Relaxed structures: Pm-3m CsCl(110) on P21/m ZrS3(001)

3 cells of CsCl(110) on 4 of ZrS3(001), with [1-11] along [010]; the film is strained by +2.6% and +2.6% in the plane and −1.8% along its normal. The learned potential PET-MAD placed the film on the substrate, for up to three pairs of terminations. DFT then relaxed up to 6 Å on each side of the interface, with the rest of the substrate held and the rest of the film rigid, and the same atoms of each slab alone.

The interface (21 Cl, 21 Cs, 72 S and 24 Zr atoms), relaxed in r2SCAN+rVV10:
138
Lattice="7.2734 0 0 0 10.2858 0 0 0 57.6" pbc="T T F"
S 0.903 1.978 6.65
S 4.54 1.978 6.65
S 0.91 5.057 6.643
S 4.546 5.057 6.643
S 0.903 7.121 6.65
S 4.54 7.121 6.65
S 0.91 10.2 6.643
S 4.546 10.2 6.643
Zr 2.726 0.947 8.218
Zr 6.362 0.947 8.218
Zr 2.726 6.089 8.218
Zr 6.362 6.089 8.218
S 2.728 3.518 9.131
S 6.364 3.518 9.131
S 2.728 8.661 9.131
S 6.364 8.661 9.131
S 0.908 0.942 10.082
S 4.545 0.942 10.082
S 0.908 6.085 10.082
S 4.545 6.085 10.082
Zr 0.909 3.515 10.994
Zr 4.546 3.515 10.994
Zr 0.909 8.658 10.994
Zr 4.546 8.658 10.994
S 2.728 2.474 12.554
S 6.364 2.474 12.554
S 2.728 4.537 12.574
S 6.364 4.537 12.574
S 2.728 7.617 12.554
S 6.364 7.617 12.554
S 2.728 9.68 12.574
S 6.364 9.68 12.574
S 0.909 1.086 15.594
S 4.546 1.086 15.594
S 0.909 3.149 15.613
S 4.546 3.149 15.613
S 0.909 6.229 15.594
S 4.546 6.229 15.594
S 0.909 8.292 15.613
S 4.546 8.292 15.613
Zr 2.728 2.108 17.173
Zr 6.364 2.108 17.173
Zr 2.728 7.251 17.173
Zr 6.364 7.251 17.173
S 2.728 4.681 18.07
S 6.364 4.681 18.07
S 2.728 9.824 18.07
S 6.364 9.824 18.07
S 0.909 2.108 19.043
S 4.546 2.108 19.043
S 0.909 7.251 19.043
S 4.546 7.251 19.043
Zr 0.909 4.681 19.94
Zr 4.546 4.681 19.94
Zr 0.909 9.823 19.94
Zr 4.546 9.823 19.94
S 2.728 0.56 21.52
S 6.364 0.56 21.52
S 2.728 3.64 21.5
S 6.364 3.64 21.5
S 2.728 5.703 21.52
S 6.364 5.703 21.52
S 2.728 8.783 21.5
S 6.364 8.783 21.5
S 0.909 2.251 24.54
S 4.546 2.251 24.54
S 0.909 7.394 24.54
S 4.546 7.394 24.54
S 0.909 4.315 24.56
S 4.546 4.315 24.56
S 0.909 9.458 24.56
S 4.546 9.458 24.56
Zr 2.728 3.274 26.12
Zr 6.364 3.274 26.12
Zr 2.728 8.417 26.12
Zr 6.364 8.417 26.12
S 2.726 0.699 27.009
S 6.366 0.707 27.009
S 2.73 5.847 27.033
S 6.362 5.845 27.033
S 0.91 3.276 27.992
S 4.546 3.278 27.992
S 0.908 8.415 27.991
S 4.546 8.412 27.992
Zr 0.909 0.703 28.879
Zr 4.546 0.703 28.876
Zr 0.909 5.846 28.904
Zr 4.546 5.846 28.91
S 2.74 1.744 30.435
S 6.376 1.731 30.45
S 6.353 9.946 30.433
S 2.716 9.959 30.448
S 2.726 4.817 30.492
S 6.365 4.802 30.479
S 2.727 6.889 30.48
S 6.365 6.874 30.493
Cs 0.902 5.851 33.804
Cl 4.538 5.851 33.798
Cl 2.067 2.44 33.868
Cs 5.687 2.477 33.9
Cs 3.389 9.228 33.902
Cl 7.008 9.264 33.868
Cs 0.9 0.71 36.644
Cl 4.538 0.709 36.663
Cs 3.304 4.152 36.657
Cl 6.951 4.159 36.652
Cl 2.125 7.544 36.652
Cs 5.773 7.55 36.657
Cl 2.113 2.422 39.498
Cs 5.75 2.422 39.498
Cs 0.901 5.851 39.498
Cl 4.538 5.851 39.498
Cs 3.325 9.28 39.498
Cl 6.962 9.28 39.498
Cs 0.901 0.708 42.34
Cl 4.538 0.708 42.34
Cs 3.325 4.137 42.34
Cl 6.962 4.137 42.34
Cl 2.113 7.565 42.34
Cs 5.75 7.565 42.34
Cl 2.113 2.422 45.181
Cs 5.75 2.422 45.181
Cs 0.901 5.851 45.181
Cl 4.538 5.851 45.181
Cs 3.325 9.28 45.181
Cl 6.962 9.28 45.181
Cs 0.913 0.717 48.033
Cl 4.529 0.703 48.039
Cs 3.337 4.146 48.033
Cl 6.954 4.132 48.039
Cl 2.105 7.56 48.039
Cs 5.762 7.574 48.033
Cl 2.112 2.42 50.856
Cs 5.75 2.423 50.865
Cl 4.537 5.849 50.856
Cs 0.901 5.851 50.865
Cs 3.326 9.28 50.865
Cl 6.961 9.278 50.856

The strained slab of Pm-3m CsCl(110) alone (21 Cl and 21 Cs atoms), relaxed in r2SCAN+rVV10:
42
Lattice="7.2734 0 0 0 10.2858 0 0 0 30.24" pbc="T T F"
Cl 2.108 2.424 6.601
Cs 5.733 2.439 6.587
Cl 4.527 5.85 6.6
Cs 0.897 5.854 6.589
Cs 3.338 9.27 6.588
Cl 6.939 9.274 6.592
Cs 0.898 0.706 9.406
Cl 4.535 0.705 9.402
Cs 3.321 4.136 9.422
Cl 6.954 4.136 9.403
Cl 2.111 7.56 9.401
Cs 5.748 7.563 9.422
Cl 2.109 2.42 12.286
Cs 5.746 2.42 12.286
Cs 0.897 5.848 12.286
Cl 4.534 5.848 12.286
Cs 3.322 9.277 12.286
Cl 6.958 9.277 12.286
Cs 0.897 0.706 15.128
Cl 4.534 0.706 15.128
Cs 3.322 4.134 15.128
Cl 6.958 4.134 15.128
Cl 2.109 7.563 15.128
Cs 5.746 7.563 15.128
Cl 2.109 2.42 17.969
Cs 5.746 2.42 17.969
Cs 0.897 5.848 17.969
Cl 4.534 5.848 17.969
Cs 3.322 9.277 17.969
Cl 6.958 9.277 17.969
Cs 0.909 0.715 20.821
Cl 4.525 0.701 20.827
Cs 3.334 4.143 20.821
Cl 6.95 4.129 20.827
Cl 2.101 7.558 20.827
Cs 5.758 7.572 20.821
Cl 2.108 2.418 23.644
Cl 4.533 5.846 23.644
Cl 6.957 9.275 23.644
Cs 5.747 2.42 23.653
Cs 0.898 5.849 23.653
Cs 3.322 9.277 23.653
